Relaxed crystal structures

Hf2TaN3 (P-3m1), relaxed in r2SCAN:
{"group": "P-3m1", "cell": {"a": 3.173, "c": 7.734}, "sites": [["Ta", "1a", 0, 0, 0], ["Hf", "2d", "1/3", "2/3", 0.6718], ["N", "2d", "1/3", "2/3", 0.1627], ["N", "1b", 0, 0, 0.5]]}

HfN (P63/mmc), no spin, relaxed in r2SCAN:
{"group": "P6_3/mmc", "cell": {"a": 3.169, "c": 10.853}, "sites": [["Hf", "4f", "1/3", "2/3", 0.1167], ["N", "2a", 0, 0, 0], ["N", "2d", "1/3", "2/3", 0.75]]}

BaHf12Se8 (P4/mmm), relaxed in r2SCAN:
{"group": "P4/mmm", "cell": {"a": 7.106, "c": 10.396}, "sites": [["Ba", "1b", 0, 0, 0.5], ["Hf", "2g", 0, 0, 0.1552], ["Hf", "2h", 0.5, 0.5, 0.1753], ["Hf", "4i", 0, 0.5, 0.1706], ["Hf", "4j", 0.2568, 0.2568, 0], ["Se", "8r", 0.2473, 0.2473, 0.2771]]}

BaHf8C4O8 (P-3m1), relaxed in r2SCAN:
{"group": "P-3m1", "cell": {"a": 6.446, "c": 9.097}, "sites": [["Ba", "1b", 0, 0, 0.5], ["C", "1a", 0, 0, 0], ["C", "3e", 0.5, 0, 0], ["Hf", "6i", 0.1683, 0.8317, 0.1447], ["Hf", "2d", "2/3", "1/3", 0.1529], ["O", "6i", 0.8375, 0.1625, 0.2691], ["O", "2d", "1/3", "2/3", 0.2596]]}

BaHf12S8 (P21/m), relaxed in r2SCAN:
{"group": "P2_1/m", "cell": {"a": 5.943, "b": 6.852, "c": 22.002, "beta": 89.82}, "sites": [["Ba", "2e", 0.8032, 0.25, 0.4969], ["Hf", "4f", 0.3327, -0.0001, 0.053], ["Hf", "2e", 0.833, 0.25, 0.053], ["Hf", "2e", 0.1672, 0.25, 0.947], ["S", "4f", -0.0013, 0, 0.1322], ["S", "2e", 0.4988, 0.25, 0.132], ["S", "2e", 0.5009, 0.25, 0.8678], ["Hf", "4f", 0.3314, 0.0004, 0.2121], ["Hf", "2e", 0.8304, 0.25, 0.2122], ["Hf", "2e", 0.1689, 0.25, 0.7876], ["Hf", "4f", 0.6621, 0.0012, 0.3206], ["Hf", "2e", 0.1605, 0.25, 0.3199], ["Hf", "2e", 0.8337, 0.25, 0.6802], ["S", "4f", -0.0032, -0.0031, 0.3941], ["S", "2e", 0.4852, 0.25, 0.3929], ["S", "2e", 0.4982, 0.25, 0.6071]]}

SrHf12S8 (P2/m), relaxed in r2SCAN:
{"group": "P2/m", "cell": {"a": 5.909, "b": 3.453, "c": 21.576, "beta": 95.11}, "sites": [["Sr", "1g", 0.5, 0, 0.5], ["Hf", "2m", 0.3503, 0, 0.0543], ["Hf", "2n", 0.8498, 0.5, 0.0542], ["S", "2m", 0.0419, 0, 0.1351], ["S", "2n", 0.5418, 0.5, 0.1354], ["Hf", "2m", 0.4023, 0, 0.2172], ["Hf", "2n", 0.9037, 0.5, 0.2168], ["Hf", "2m", 0.7758, 0, 0.3269], ["Hf", "2n", 0.2724, 0.5, 0.3284], ["S", "2m", 0.1286, 0, 0.4024], ["S", "2n", 0.6378, 0.5, 0.4025]]}

SrHf6N4S4 (P2/m), relaxed in r2SCAN:
{"group": "P2/m", "cell": {"a": 5.795, "b": 3.401, "c": 12.546, "beta": 98.64}, "sites": [["Sr", "1g", 0.5, 0, 0.5], ["Hf", "1a", 0, 0, 0], ["Hf", "1e", 0.5, 0.5, 0], ["N", "2m", 0.3643, 0, 0.103], ["N", "2n", 0.8698, 0.5, 0.1018], ["Hf", "2m", 0.7312, 0, 0.1969], ["Hf", "2n", 0.2307, 0.5, 0.199], ["S", "2m", 0.1033, 0, 0.3301], ["S", "2n", 0.6156, 0.5, 0.33]]}

SrHf20S12 (P2/m), relaxed in r2SCAN:
{"group": "P2/m", "cell": {"a": 5.891, "b": 3.426, "c": 33.287, "beta": 93.34}, "sites": [["Sr", "1g", 0.5, 0, 0.5], ["Hf", "2m", 0.6794, 0, 0.0352], ["Hf", "2n", 0.1794, 0.5, 0.0352], ["S", "2m", 0.0306, 0, 0.0878], ["S", "2n", 0.5306, 0.5, 0.0878], ["Hf", "2m", 0.7142, 0, 0.1406], ["Hf", "2n", 0.2141, 0.5, 0.1406], ["Hf", "2m", 0.4026, 0, 0.211], ["Hf", "2n", 0.9021, 0.5, 0.2109], ["S", "2m", 0.0858, 0, 0.2633], ["S", "2n", 0.5856, 0.5, 0.2634], ["Hf", "2m", 0.4365, 0, 0.3166], ["Hf", "2n", 0.9378, 0.5, 0.3163], ["Hf", "2m", 0.7969, 0, 0.3877], ["Hf", "2n", 0.2936, 0.5, 0.3886], ["S", "2m", 0.1403, 0, 0.4368], ["S", "2n", 0.6501, 0.5, 0.4368]]}

SrHf20S12 (P2/m), relaxed in PBEsol:
{"group": "P2/m", "cell": {"a": 5.823, "b": 3.393, "c": 33.026, "beta": 93.29}, "sites": [["Sr", "1g", 0.5, 0, 0.5], ["Hf", "2m", 0.6791, 0, 0.0356], ["Hf", "2n", 0.1791, 0.5, 0.0357], ["S", "2m", 0.0305, 0, 0.0879], ["S", "2n", 0.5305, 0.5, 0.0879], ["Hf", "2m", 0.7132, 0, 0.1402], ["Hf", "2n", 0.2131, 0.5, 0.1402], ["Hf", "2m", 0.4016, 0, 0.2114], ["Hf", "2n", 0.901, 0.5, 0.2113], ["S", "2m", 0.084, 0, 0.2634], ["S", "2n", 0.5837, 0.5, 0.2637], ["Hf", "2m", 0.4345, 0, 0.3164], ["Hf", "2n", 0.9364, 0.5, 0.3161], ["Hf", "2m", 0.7957, 0, 0.3877], ["Hf", "2n", 0.2925, 0.5, 0.3889], ["S", "2m", 0.1388, 0, 0.4373], ["S", "2n", 0.651, 0.5, 0.4372]]}

SrHf20Se12 (P2/m), relaxed in r2SCAN:
{"group": "P2/m", "cell": {"a": 6.009, "b": 3.498, "c": 34.567, "beta": 93.23}, "sites": [["Sr", "1g", 0.5, 0, 0.5], ["Hf", "2m", 0.678, 0, 0.0331], ["Hf", "2n", 0.178, 0.5, 0.0331], ["Se", "2m", 0.0299, 0, 0.0878], ["Se", "2n", 0.5298, 0.5, 0.0878], ["Hf", "2m", 0.7135, 0, 0.1425], ["Hf", "2n", 0.2135, 0.5, 0.1425], ["Hf", "2m", 0.4009, 0, 0.2089], ["Hf", "2n", 0.9001, 0.5, 0.2088], ["Se", "2m", 0.0841, 0, 0.2628], ["Se", "2n", 0.5837, 0.5, 0.263], ["Hf", "2m", 0.4346, 0, 0.3181], ["Hf", "2n", 0.9376, 0.5, 0.3177], ["Hf", "2m", 0.7948, 0, 0.3851], ["Hf", "2n", 0.2912, 0.5, 0.3863], ["Se", "2m", 0.1379, 0, 0.4366], ["Se", "2n", 0.6507, 0.5, 0.4362]]}

BaHf20Se12 (P2/m), relaxed in r2SCAN:
{"group": "P2/m", "cell": {"a": 6.007, "b": 3.503, "c": 34.943, "beta": 93.14}, "sites": [["Ba", "1g", 0.5, 0, 0.5], ["Hf", "2m", 0.6778, 0, 0.0327], ["Hf", "2n", 0.1778, 0.5, 0.0327], ["Se", "2m", 0.0293, 0, 0.0868], ["Se", "2n", 0.5293, 0.5, 0.0868], ["Hf", "2m", 0.7122, 0, 0.1409], ["Hf", "2n", 0.2122, 0.5, 0.1409], ["Hf", "2m", 0.3988, 0, 0.2065], ["Hf", "2n", 0.8979, 0.5, 0.2065], ["Se", "2m", 0.0814, 0, 0.2598], ["Se", "2n", 0.5808, 0.5, 0.2601], ["Hf", "2m", 0.4312, 0, 0.3146], ["Hf", "2n", 0.9346, 0.5, 0.314], ["Hf", "2m", 0.7914, 0, 0.3806], ["Hf", "2n", 0.2876, 0.5, 0.3822], ["Se", "2m", 0.1335, 0, 0.4319], ["Se", "2n", 0.6473, 0.5, 0.4309]]}

SrHf20Se12 (P21/m), relaxed in r2SCAN:
{"group": "P2_1/m", "cell": {"a": 6.028, "b": 6.956, "c": 34.647, "beta": 89.98}, "sites": [["Sr", "2e", 0.8097, 0.25, 0.4987], ["Hf", "4f", 0.6663, 0, 0.033], ["Hf", "2e", 0.1663, 0.25, 0.033], ["Hf", "2e", 0.8337, 0.25, 0.967], ["Se", "4f", -0.0004, 0, 0.0875], ["Se", "2e", 0.4996, 0.25, 0.0875], ["Se", "2e", 0.5004, 0.25, 0.9125], ["Hf", "4f", 0.6661, 0, 0.142], ["Hf", "2e", 0.1662, 0.25, 0.142], ["Hf", "2e", 0.8339, 0.25, 0.858], ["Hf", "4f", 0.3329, -0.0002, 0.2081], ["Hf", "2e", 0.8332, 0.25, 0.2081], ["Hf", "2e", 0.167, 0.25, 0.7919], ["Se", "4f", -0.0006, -0.0001, 0.2621], ["Se", "2e", 0.4995, 0.25, 0.2619], ["Se", "2e", 0.5001, 0.25, 0.738], ["Hf", "4f", 0.3328, 0.0004, 0.3168], ["Hf", "2e", 0.8318, 0.25, 0.3168], ["Hf", "2e", 0.1672, 0.25, 0.6829], ["Hf", "4f", 0.6642, 0.0015, 0.3846], ["Hf", "2e", 0.1638, 0.25, 0.3841], ["Hf", "2e", 0.831, 0.25, 0.6157], ["Se", "4f", -0.0008, -0.0017, 0.4354], ["Se", "2e", 0.4874, 0.25, 0.4347], ["Se", "2e", 0.4941, 0.25, 0.5652]]}

SrHf20Se12 (R-3m), relaxed in r2SCAN:
{"group": "R-3m", "cell": {"a": 3.487, "c": 198.093}, "sites": [["Sr", "3b", 0, 0, 0.5], ["Hf", "6c", 0, 0, 0.8134], ["Hf", "6c", 0, 0, 0.7946], ["Hf", "6c", 0, 0, 0.7526], ["Hf", "6c", 0, 0, 0.7335], ["Hf", "6c", 0, 0, 0.6915], ["Hf", "6c", 0, 0, 0.6724], ["Hf", "6c", 0, 0, 0.4498], ["Hf", "6c", 0, 0, 0.4307], ["Hf", "6c", 0, 0, 0.3887], ["Hf", "6c", 0, 0, 0.3696], ["Se", "6c", 0, 0, 0.0153], ["Se", "6c", 0, 0, 0.0458], ["Se", "6c", 0, 0, 0.0764], ["Se", "6c", 0, 0, 0.1069], ["Se", "6c", 0, 0, 0.1374], ["Se", "6c", 0, 0, 0.1555]]}
